Relaxed structures from a DFT study of Ag on Ni's site at the 1/2⟨110⟩ edge dislocation in Ni (Fm-3m)

They can include metastable forms and reference structures, such as a clean host or a free molecule. Learned potentials proposed many of the starting structures, and made any amorphous part.

The defect in the dipole's cell (AgNi743, net moment 477.4 μB), relaxed in RPBE with the first 504 atoms held:
744
Lattice="39.1815 0 0 0.065 24.6281 2.177 0 0 8.7077" pbc="T T T"
Ni 5.108 1.244 0.644
Ni 7.734 1.296 0.631
Ni 10.379 1.299 0.629
Ni 13.014 1.258 0.639
Ni 28.683 6.847 0.636
Ni 23.668 6.92 0.636
Ni 26.174 6.865 0.636
Ni 31.193 6.863 0.636
Ni 33.701 6.915 0.635
Ni 21.172 7.009 0.636
Ni 36.202 7.001 0.634
Ni 18.698 7.128 0.649
Ni 38.684 7.111 0.64
Ni 31.269 0.728 0.726
Ni 33.866 0.796 0.716
Ni 36.464 0.9 0.699
Ni 18.248 1.038 0.679
Ni 39.068 1.021 0.682
Ni 2.495 1.144 0.663
Ni 15.633 1.165 0.658
Ni 1.95 7.242 0.672
Ni 16.267 7.271 0.694
Ni 4.35 7.377 0.751
Ni 13.881 7.39 0.792
Ni 6.726 7.414 0.866
Ni 9.112 7.386 0.933
Ni 11.504 7.396 0.901
Ni 17.029 3.124 1.344
Ni 3.725 3.226 1.322
Ni 14.4 3.247 1.309
Ni 6.372 3.305 1.284
Ni 9.052 3.316 1.261
Ni 11.738 3.307 1.273
Ni 24.807 2.797 1.403
Ni 27.382 2.752 1.409
Ni 29.956 2.751 1.409
Ni 32.53 2.794 1.404
Ni 22.227 2.881 1.39
Ni 35.106 2.874 1.392
Ni 19.637 2.994 1.37
Ni 37.691 2.981 1.375
Ni 1.107 3.103 1.352
Ni 29.931 8.911 1.356
Ni 32.411 8.943 1.363
Ni 34.887 9.013 1.372
Ni 37.35 9.117 1.386
Ni 0.614 9.246 1.412
Ni 17.6 9.268 1.424
Ni 34.765 15.207 1.408
Ni 3.046 9.382 1.454
Ni 15.171 9.404 1.471
Ni 5.475 9.473 1.51
Ni 12.743 9.474 1.529
Ni 37.196 15.342 1.452
Ni 0.458 15.472 1.48
Ni 2.919 15.581 1.495
Ni 5.393 15.655 1.505
Ni 7.874 15.692 1.512
Ni 10.355 15.694 1.513
Ni 12.835 15.663 1.506
Ni 7.901 9.487 1.557
Ni 10.321 9.48 1.565
Ni 7.706 5.32 1.839
Ni 10.4 5.315 1.826
Ni 4.979 5.29 1.928
Ni 13.115 5.297 1.888
Ni 18.449 5.08 2.047
Ni 2.304 5.186 2.016
Ni 15.824 5.208 1.991
Ni 26.131 4.813 2.101
Ni 28.675 4.793 2.104
Ni 31.219 4.811 2.102
Ni 23.583 4.872 2.093
Ni 33.765 4.868 2.095
Ni 21.026 4.964 2.076
Ni 36.318 4.956 2.081
Ni 38.884 5.065 2.058
Ni 33.618 11.035 2.101
Ni 36.073 11.129 2.122
Ni 38.519 11.255 2.146
Ni 6.521 23.87 2.143
Ni 9.123 23.899 2.14
Ni 11.729 23.88 2.143
Ni 1.777 11.389 2.175
Ni 4.22 11.498 2.208
Ni 13.998 11.509 2.219
Ni 6.668 11.551 2.242
Ni 35.863 17.345 2.189
Ni 38.304 17.478 2.225
Ni 1.602 17.592 2.234
Ni 4.101 17.68 2.233
Ni 6.608 17.737 2.232
Ni 11.627 17.743 2.233
Ni 9.118 17.758 2.233
Ni 32.679 23.351 2.227
Ni 35.293 23.446 2.207
Ni 37.903 23.568 2.189
Ni 1.325 23.69 2.171
Ni 3.924 23.797 2.155
Ni 14.329 23.814 2.152
Ni 9.111 11.559 2.261
Ni 11.552 11.55 2.251
Ni 1.19 1.083 2.85
Ni 16.941 1.103 2.846
Ni 3.801 1.199 2.83
Ni 14.324 1.217 2.825
Ni 6.419 1.277 2.813
Ni 9.055 1.302 2.806
Ni 11.7 1.285 2.81
Ni 29.938 6.85 2.813
Ni 24.92 6.888 2.813
Ni 27.428 6.852 2.813
Ni 32.447 6.885 2.813
Ni 22.418 6.961 2.812
Ni 34.953 6.954 2.812
Ni 19.931 7.065 2.817
Ni 37.446 7.053 2.812
Ni 0.732 7.174 2.829
Ni 17.476 7.196 2.843
Ni 34.812 13.142 2.85
Ni 29.968 0.711 2.905
Ni 32.568 0.757 2.899
Ni 35.164 0.845 2.885
Ni 37.765 0.959 2.868
Ni 3.156 7.313 2.882
Ni 15.07 7.342 2.914
Ni 37.253 13.266 2.881
Ni 0.512 13.399 2.909
Ni 2.961 13.516 2.931
Ni 5.305 19.762 2.947
Ni 7.85 19.805 2.942
Ni 10.393 19.809 2.942
Ni 12.938 19.773 2.947
Ni 5.539 7.412 2.986
Ni 12.693 7.405 3.028
Ni 5.42 13.593 2.951
Ni 7.882 13.627 2.967
Ni 10.342 13.628 2.97
Ni 12.802 13.6 2.956
Ni 36.792 19.465 3.01
Ni 0.195 19.583 2.977
Ni 2.755 19.685 2.958
Ni 7.917 7.398 3.088
Ni 10.31 7.385 3.107
Ni 34.149 19.347 3.078
Ni 7.709 3.316 3.446
Ni 10.396 3.313 3.439
Ni 38.988 3.041 3.541
Ni 18.335 3.058 3.535
Ni 2.413 3.166 3.515
Ni 15.718 3.189 3.505
Ni 5.044 3.275 3.48
Ni 13.074 3.287 3.467
Ni 31.171 8.923 3.536
Ni 33.65 8.973 3.544
Ni 28.669 2.746 3.586
Ni 23.518 2.835 3.574
Ni 26.095 2.769 3.584
Ni 31.243 2.767 3.585
Ni 33.817 2.83 3.576
Ni 20.934 2.935 3.558
Ni 36.397 2.925 3.561
Ni 36.121 9.061 3.555
Ni 38.576 9.179 3.574
Ni 1.832 9.315 3.608
Ni 16.385 9.34 3.623
Ni 35.98 15.273 3.609
Ni 38.416 15.409 3.645
Ni 3.975 21.765 3.647
Ni 6.55 21.832 3.638
Ni 11.697 21.841 3.638
Ni 14.274 21.78 3.647
Ni 9.123 21.859 3.636
Ni 4.26 9.437 3.658
Ni 13.957 9.45 3.677
Ni 6.689 9.487 3.714
Ni 9.111 9.482 3.743
Ni 11.531 9.481 3.729
Ni 1.686 15.53 3.666
Ni 4.155 15.623 3.677
Ni 6.633 15.678 3.686
Ni 9.115 15.697 3.69
Ni 11.595 15.683 3.687
Ni 35.373 21.423 3.711
Ni 37.983 21.548 3.684
Ni 1.394 21.666 3.663
Ni 9.055 5.318 4.001
Ni 11.751 5.312 4.023
Ni 6.346 5.315 4.052
Ni 14.48 5.262 4.12
Ni 19.742 5.019 4.241
Ni 37.598 5.008 4.248
Ni 0.997 5.125 4.218
Ni 17.145 5.144 4.201
Ni 3.63 5.245 4.156
Ni 24.858 4.838 4.275
Ni 27.404 4.798 4.28
Ni 29.947 4.797 4.28
Ni 32.491 4.835 4.277
Ni 22.306 4.915 4.263
Ni 35.04 4.909 4.266
Ni 32.387 11.005 4.269
Ni 34.847 11.077 4.288
Ni 37.297 11.19 4.31
Ni 0.557 11.322 4.337
Ni 34.66 17.274 4.329
Ni 2.625 23.747 4.339
Ni 5.222 23.839 4.325
Ni 15.63 23.765 4.337
Ni 7.821 23.89 4.318
Ni 10.426 23.895 4.318
Ni 13.029 23.852 4.323
Ni 2.998 11.449 4.368
Ni 5.444 11.532 4.402
Ni 12.774 11.536 4.413
Ni 15.22 11.467 4.377
Ni 7.89 11.559 4.431
Ni 10.331 11.557 4.436
Ni 37.078 17.414 4.389
Ni 0.359 17.538 4.409
Ni 2.849 17.64 4.411
Ni 5.354 17.713 4.409
Ni 12.881 17.723 4.41
Ni 7.863 17.752 4.409
Ni 10.373 17.755 4.41
Ni 33.986 23.393 4.394
Ni 36.598 23.506 4.375
Ni 39.206 23.63 4.357
Ni 18.248 1.038 5.032
Ni 39.068 1.021 5.036
Ni 2.495 1.144 5.017
Ni 5.109 1.244 4.998
Ni 15.633 1.165 5.012
Ni 7.734 1.296 4.985
Ni 10.379 1.299 4.983
Ni 13.014 1.258 4.993
Ni 28.683 6.847 4.99
Ni 23.668 6.92 4.989
Ni 26.174 6.865 4.99
Ni 31.193 6.863 4.99
Ni 33.701 6.915 4.989
Ni 21.172 7.009 4.99
Ni 36.202 7.001 4.988
Ni 18.698 7.128 5.003
Ni 38.684 7.111 4.994
Ni 1.95 7.242 5.026
Ni 16.267 7.271 5.048
Ni 33.589 13.097 5.01
Ni 36.033 13.2 5.043
Ni 31.269 0.728 5.08
Ni 33.866 0.796 5.069
Ni 36.464 0.9 5.053
Ni 4.35 7.376 5.105
Ni 13.881 7.39 5.146
Ni 38.473 13.333 5.073
Ni 1.735 13.461 5.097
Ni 4.189 13.56 5.118
Ni 6.651 13.615 5.137
Ni 9.112 13.63 5.148
Ni 11.572 13.618 5.142
Ni 14.032 13.571 5.123
Ni 1.477 19.636 5.143
Ni 4.031 19.727 5.128
Ni 6.578 19.788 5.12
Ni 9.122 19.812 5.119
Ni 11.665 19.796 5.121
Ni 6.726 7.414 5.22
Ni 35.48 19.403 5.214
Ni 38.089 19.525 5.168
Ni 9.112 7.386 5.287
Ni 11.504 7.395 5.255
Ni 6.372 3.305 5.638
Ni 9.051 3.316 5.615
Ni 11.738 3.307 5.626
Ni 22.227 2.881 5.744
Ni 35.106 2.874 5.746
Ni 19.637 2.994 5.724
Ni 37.691 2.981 5.728
Ni 1.107 3.103 5.706
Ni 17.029 3.124 5.698
Ni 3.725 3.226 5.675
Ni 14.4 3.247 5.663
Ni 29.931 8.911 5.71
Ni 32.411 8.943 5.716
Ni 34.887 9.013 5.726
Ni 37.35 9.117 5.739
Ni 24.807 2.797 5.757
Ni 27.382 2.752 5.762
Ni 29.956 2.751 5.763
Ni 32.53 2.794 5.758
Ni 0.614 9.246 5.765
Ni 17.6 9.268 5.778
Ni 3.046 9.382 5.808
Ni 15.171 9.404 5.825
Ni 34.765 15.207 5.761
Ni 37.196 15.342 5.806
Ni 0.458 15.472 5.834
Ni 2.919 15.581 5.849
Ni 0.1 21.609 5.85
Ni 2.686 21.719 5.832
Ni 5.263 21.803 5.819
Ni 12.985 21.815 5.818
Ni 7.837 21.851 5.813
Ni 10.41 21.855 5.814
Ni 5.475 9.473 5.864
Ni 7.901 9.487 5.911
Ni 10.321 9.48 5.919
Ni 12.743 9.474 5.883
Ni 5.393 15.655 5.858
Ni 7.874 15.692 5.866
Ni 10.355 15.694 5.867
Ni 12.835 15.663 5.86
Ni 34.06 21.365 5.905
Ni 36.681 21.485 5.874
Ni 7.706 5.32 6.193
Ni 10.4 5.315 6.18
Ni 13.115 5.297 6.241
Ni 15.824 5.208 6.345
Ni 4.98 5.29 6.282
Ni 23.583 4.872 6.447
Ni 33.765 4.868 6.449
Ni 21.026 4.964 6.43
Ni 36.318 4.956 6.435
Ni 18.449 5.08 6.401
Ni 38.884 5.065 6.412
Ni 2.304 5.186 6.37
Ni 26.131 4.813 6.455
Ni 28.675 4.793 6.458
Ni 31.219 4.811 6.456
Ni 33.618 11.035 6.455
Ni 36.073 11.129 6.476
Ni 38.519 11.255 6.5
Ni 1.777 11.389 6.529
Ni 35.863 17.345 6.543
Ni 37.903 23.568 6.542
Ni 1.325 23.69 6.525
Ni 3.924 23.797 6.508
Ni 14.329 23.814 6.506
Ni 6.521 23.87 6.497
Ni 9.123 23.899 6.494
Ni 11.729 23.88 6.496
Ni 4.22 11.498 6.562
Ni 13.998 11.509 6.572
Ni 6.668 11.551 6.596
Ni 9.111 11.559 6.614
Ni 11.552 11.55 6.605
Ni 38.304 17.478 6.579
Ni 1.602 17.592 6.588
Ni 4.101 17.68 6.587
Ni 6.608 17.737 6.586
Ni 11.627 17.743 6.587
Ni 9.118 17.758 6.587
Ni 32.679 23.351 6.581
Ni 35.293 23.446 6.561
Ni 35.164 0.845 7.239
Ni 37.765 0.959 7.222
Ni 1.19 1.083 7.204
Ni 16.941 1.103 7.2
Ni 3.801 1.199 7.184
Ni 14.324 1.217 7.179
Ni 6.419 1.277 7.167
Ni 9.056 1.302 7.16
Ni 11.699 1.285 7.164
Ni 29.938 6.85 7.167
Ni 24.92 6.888 7.167
Ni 27.428 6.852 7.167
Ni 32.447 6.885 7.167
Ni 22.418 6.961 7.166
Ni 34.953 6.954 7.166
Ni 19.931 7.065 7.171
Ni 37.446 7.053 7.167
Ni 0.732 7.174 7.183
Ni 17.476 7.196 7.197
Ni 3.156 7.313 7.236
Ni 34.812 13.142 7.204
Ni 37.253 13.266 7.235
Ni 29.968 0.711 7.259
Ni 32.568 0.757 7.253
Ni 15.07 7.342 7.268
Ni 5.539 7.412 7.34
Ni 0.512 13.399 7.263
Ni 2.961 13.516 7.285
Ni 5.42 13.593 7.305
Ni 7.882 13.627 7.321
Ni 10.342 13.628 7.324
Ni 12.802 13.6 7.31
Ni 0.195 19.583 7.331
Ni 2.755 19.685 7.312
Ni 5.305 19.762 7.3
Ni 7.85 19.805 7.296
Ni 10.393 19.809 7.296
Ni 12.938 19.773 7.301
Ni 7.917 7.398 7.442
Ni 12.694 7.405 7.382
Ni 34.149 19.347 7.432
Ni 36.792 19.465 7.364
Ni 10.31 7.385 7.461
Ni 5.044 3.275 7.834
Ni 7.709 3.316 7.8
Ni 10.396 3.314 7.793
Ni 13.074 3.287 7.821
Ni 28.669 2.746 7.94
Ni 23.518 2.835 7.928
Ni 26.095 2.769 7.938
Ni 31.243 2.767 7.939
Ni 33.817 2.83 7.93
Ni 20.934 2.935 7.912
Ni 36.397 2.925 7.915
Ni 38.988 3.041 7.895
Ni 18.335 3.058 7.889
Ni 2.413 3.167 7.869
Ni 15.718 3.19 7.859
Ni 31.171 8.923 7.89
Ni 33.65 8.973 7.898
Ni 36.121 9.061 7.909
Ni 38.576 9.179 7.928
Ni 1.832 9.315 7.962
Ni 16.385 9.34 7.977
Ni 4.26 9.437 8.012
Ni 13.957 9.45 8.031
Ni 35.98 15.273 7.963
Ni 38.416 15.409 7.999
Ni 1.686 15.53 8.02
Ni 4.155 15.623 8.031
Ni 6.633 15.678 8.04
Ni 9.115 15.697 8.045
Ni 11.595 15.683 8.042
Ni 37.984 21.548 8.038
Ni 1.394 21.666 8.017
Ni 3.975 21.765 8.001
Ni 6.55 21.832 7.992
Ni 11.697 21.841 7.992
Ni 14.274 21.78 8.001
Ni 9.123 21.859 7.99
Ni 6.689 9.487 8.068
Ni 9.111 9.482 8.098
Ni 11.531 9.481 8.083
Ni 35.373 21.423 8.065
Ni 6.346 5.315 8.406
Ni 9.054 5.318 8.355
Ni 11.751 5.312 8.377
Ni 3.63 5.245 8.51
Ni 14.48 5.262 8.474
Ni 24.858 4.838 8.629
Ni 27.404 4.798 8.634
Ni 29.947 4.797 8.635
Ni 32.491 4.835 8.631
Ni 22.306 4.915 8.617
Ni 35.04 4.909 8.62
Ni 19.742 5.019 8.595
Ni 37.598 5.008 8.602
Ni 0.997 5.125 8.572
Ni 17.145 5.144 8.556
Ni 32.387 11.005 8.623
Ni 34.847 11.077 8.642
Ni 37.297 11.19 8.664
Ni 0.557 11.322 8.691
Ni 2.998 11.449 8.722
Ni 15.22 11.467 8.731
Ni 34.66 17.274 8.683
Ni 37.078 17.414 8.743
Ni 33.986 23.393 8.749
Ni 36.598 23.506 8.729
Ni 39.206 23.63 8.711
Ni 2.625 23.747 8.694
Ni 5.222 23.839 8.679
Ni 15.63 23.765 8.691
Ni 7.821 23.89 8.672
Ni 10.426 23.895 8.672
Ni 13.029 23.852 8.677
Ni 5.444 11.532 8.757
Ni 12.774 11.536 8.767
Ni 7.89 11.559 8.785
Ni 10.331 11.557 8.79
Ni 0.359 17.538 8.763
Ni 2.85 17.64 8.765
Ni 5.354 17.713 8.763
Ni 12.881 17.723 8.764
Ni 7.863 17.752 8.763
Ni 10.373 17.755 8.764
Ni 33.589 13.097 9.364
Ni 36.033 13.2 9.397
Ni 38.473 13.333 9.427
Ni 1.735 13.461 9.452
Ni 4.189 13.56 9.472
Ni 6.651 13.615 9.491
Ni 9.112 13.63 9.502
Ni 11.572 13.618 9.496
Ni 14.032 13.571 9.477
Ni 38.089 19.525 9.522
Ni 1.477 19.636 9.497
Ni 4.031 19.727 9.482
Ni 6.578 19.788 9.475
Ni 9.121 19.812 9.473
Ni 11.665 19.796 9.475
Ni 35.48 19.403 9.569
Ni 36.681 21.485 10.228
Ni 0.1 21.609 10.204
Ni 2.686 21.719 10.186
Ni 5.263 21.803 10.173
Ni 12.985 21.815 10.173
Ni 7.837 21.851 10.168
Ni 10.41 21.855 10.168
Ni 34.06 21.365 10.259
Ni 26.063 0.736 0.724
Ni 28.669 0.71 0.729
Ni 23.459 0.808 0.713
Ni 20.853 0.915 0.698
Ni 25.09 15.088 1.34
Ni 24.971 8.943 1.366
Ni 27.45 8.91 1.357
Ni 22.498 9.016 1.377
Ni 20.039 9.127 1.393
Ni 32.342 15.125 1.35
Ni 22.616 15.162 1.399
Ni 20.195 15.34 1.448
Ni 17.757 15.484 1.477
Ni 15.302 15.594 1.494
Ni 28.743 17.215 1.935
Ni 26.407 17.185 1.977
Ni 31.11 17.194 1.987
Ni 23.775 11.034 2.107
Ni 26.236 10.982 2.087
Ni 28.696 10.971 2.076
Ni 31.157 10.985 2.083
Ni 21.32 11.132 2.129
Ni 33.476 17.215 2.102
Ag 23.938 17.298 2.097
Ni 18.879 11.27 2.153
Ni 16.441 11.409 2.183
Ni 21.446 17.338 2.187
Ni 19.067 17.49 2.221
Ni 16.616 17.607 2.233
Ni 14.127 17.693 2.233
Ni 27.416 23.32 2.239
Ni 30.053 23.308 2.238
Ni 24.775 23.37 2.224
Ni 22.147 23.469 2.207
Ni 19.537 23.583 2.188
Ni 16.929 23.709 2.17
Ni 27.481 13.042 2.792
Ni 29.921 13.043 2.79
Ni 25.035 13.061 2.821
Ni 32.366 13.066 2.815
Ni 27.366 0.716 2.904
Ni 24.761 0.767 2.895
Ni 22.158 0.857 2.883
Ni 19.549 0.979 2.868
Ni 22.587 13.136 2.857
Ni 20.148 13.276 2.885
Ni 17.708 13.415 2.911
Ni 15.259 13.53 2.934
Ni 20.634 19.486 3.025
Ni 18.042 19.601 2.984
Ni 15.484 19.702 2.96
Ni 23.252 19.479 3.144
Ni 26.013 19.289 3.182
Ni 28.723 19.286 3.216
Ni 31.426 19.288 3.182
Ni 26.21 8.923 3.539
Ni 28.69 8.907 3.533
Ni 23.733 8.976 3.548
Ni 26.282 15.119 3.502
Ni 28.707 15.119 3.48
Ni 31.127 15.115 3.502
Ni 21.266 9.069 3.562
Ni 18.817 9.196 3.584
Ni 23.851 15.123 3.591
Ni 33.553 15.155 3.557
Ni 21.427 15.285 3.609
Ni 18.986 15.422 3.643
Ni 16.535 15.545 3.664
Ni 14.07 15.633 3.678
Ni 32.739 21.32 3.747
Ni 24.727 21.351 3.75
Ni 22.037 21.473 3.727
Ni 19.443 21.568 3.689
Ni 16.853 21.685 3.665
Ni 27.387 21.293 3.778
Ni 30.07 21.288 3.778
Ni 27.527 17.212 4.13
Ni 29.914 17.209 4.127
Ni 32.287 17.189 4.219
Ni 25.005 11.004 4.274
Ni 27.465 10.976 4.257
Ni 29.925 10.975 4.255
Ni 22.547 11.079 4.296
Ni 20.099 11.202 4.317
Ni 17.66 11.341 4.344
Ni 25.16 17.179 4.294
Ni 22.715 17.3 4.371
Ni 20.308 17.428 4.387
Ni 17.857 17.554 4.409
Ni 15.377 17.655 4.411
Ni 26.094 23.337 4.408
Ni 28.731 23.304 4.416
Ni 31.368 23.322 4.411
Ni 23.462 23.412 4.393
Ni 20.833 23.532 4.38
Ni 18.23 23.65 4.357
Ni 28.7 13.043 4.964
Ni 23.811 13.091 5.023
Ni 26.258 13.052 4.981
Ni 31.143 13.05 4.977
Ni 21.368 13.21 5.047
Ni 26.062 0.735 5.077
Ni 28.667 0.707 5.082
Ni 23.459 0.806 5.066
Ni 20.856 0.912 5.051
Ni 18.928 13.346 5.075
Ni 16.484 13.477 5.099
Ni 14.21 19.742 5.13
Ni 16.761 19.655 5.148
Ni 21.933 19.433 5.241
Ni 19.331 19.544 5.179
Ni 24.647 19.324 5.311
Ni 32.793 19.306 5.308
Ni 27.377 19.29 5.383
Ni 30.07 19.285 5.387
Ni 24.971 8.945 5.72
Ni 27.45 8.911 5.711
Ni 22.498 9.018 5.731
Ni 20.04 9.13 5.747
Ni 25.072 15.122 5.723
Ni 27.497 15.12 5.663
Ni 29.916 15.117 5.662
Ni 32.339 15.126 5.704
Ni 22.637 15.213 5.771
Ni 20.203 15.349 5.803
Ni 17.762 15.486 5.831
Ni 15.304 15.594 5.848
Ni 15.561 21.737 5.833
Ni 26.046 21.311 5.936
Ni 31.409 21.295 5.941
Ni 23.381 21.381 5.901
Ni 20.742 21.507 5.887
Ni 18.146 21.628 5.855
Ni 28.727 21.29 5.959
Ni 28.719 17.218 6.29
Ni 31.101 17.194 6.34
Ni 26.236 10.987 6.441
Ni 28.696 10.972 6.43
Ni 31.157 10.985 6.437
Ni 23.938 17.226 6.447
Ni 26.337 17.201 6.356
Ni 23.775 11.037 6.462
Ni 21.322 11.138 6.482
Ni 18.878 11.269 6.506
Ni 16.44 11.408 6.536
Ni 33.472 17.216 6.455
Ni 21.52 17.352 6.526
Ni 19.533 23.587 6.546
Ni 16.927 23.71 6.525
Ni 19.091 17.491 6.575
Ni 16.622 17.607 6.587
Ni 14.13 17.693 6.587
Ni 27.408 23.313 6.59
Ni 30.051 23.307 6.592
Ni 24.774 23.366 6.574
Ni 22.152 23.459 6.561
Ni 27.481 13.046 7.145
Ni 29.922 13.043 7.143
Ni 24.76 0.767 7.25
Ni 22.157 0.857 7.236
Ni 19.552 0.974 7.219
Ni 22.588 13.147 7.211
Ni 25.036 13.068 7.179
Ni 32.367 13.066 7.169
Ni 20.144 13.271 7.236
Ni 27.365 0.717 7.257
Ni 17.705 13.413 7.264
Ni 15.258 13.53 7.288
Ni 18.046 19.6 7.338
Ni 15.486 19.701 7.314
Ni 23.306 19.366 7.446
Ni 20.637 19.478 7.382
Ni 26.035 19.316 7.519
Ni 31.428 19.288 7.534
Ni 28.725 19.289 7.572
Ni 28.71 15.119 7.833
Ni 26.21 8.922 7.891
Ni 28.69 8.906 7.886
Ni 23.733 8.975 7.902
Ni 21.266 9.068 7.914
Ni 18.817 9.194 7.937
Ni 26.29 15.121 7.864
Ni 31.128 15.115 7.855
Ni 23.856 15.166 7.921
Ni 33.554 15.155 7.91
Ni 21.414 15.268 7.96
Ni 18.981 15.418 7.995
Ni 16.533 15.544 8.017
Ni 14.069 15.633 8.031
Ni 19.447 21.563 8.045
Ni 16.854 21.684 8.02
Ni 27.388 21.301 8.131
Ni 30.071 21.289 8.131
Ni 32.739 21.32 8.1
Ni 22.068 21.432 8.069
Ni 24.713 21.358 8.087
Ni 25.152 17.229 8.52
Ni 27.53 17.214 8.481
Ni 29.916 17.21 8.477
Ni 25.005 11.001 8.627
Ni 27.467 10.973 8.609
Ni 29.927 10.973 8.608
Ni 22.546 11.076 8.647
Ni 32.288 17.189 8.572
Ni 22.706 17.268 8.602
Ni 20.097 11.196 8.669
Ni 17.659 11.339 8.697
Ni 20.309 17.418 8.733
Ni 23.46 23.412 8.745
Ni 20.844 23.518 8.728
Ni 18.231 23.647 8.711
Ni 17.857 17.551 8.758
Ni 15.377 17.654 8.764
Ni 26.091 23.338 8.762
Ni 28.732 23.306 8.769
Ni 31.368 23.322 8.765
Ni 26.264 13.039 9.332
Ni 28.705 13.037 9.316
Ni 31.145 13.048 9.33
Ni 23.811 13.088 9.367
Ni 21.36 13.189 9.397
Ni 18.924 13.342 9.427
Ni 16.483 13.476 9.453
Ni 19.338 19.537 9.533
Ni 14.21 19.742 9.483
Ni 16.764 19.653 9.501
Ni 21.966 19.404 9.586
Ni 24.703 19.425 9.621
Ni 27.375 19.296 9.74
Ni 30.073 19.285 9.74
Ni 32.793 19.306 9.663
Ni 27.51 15.105 10.016
Ni 29.923 15.113 10.015
Ni 20.756 21.496 10.23
Ni 18.15 21.625 10.207
Ni 15.562 21.736 10.186
Ni 26.066 21.332 10.305
Ni 28.731 21.292 10.313
Ni 31.41 21.296 10.296
Ni 23.377 21.4 10.262
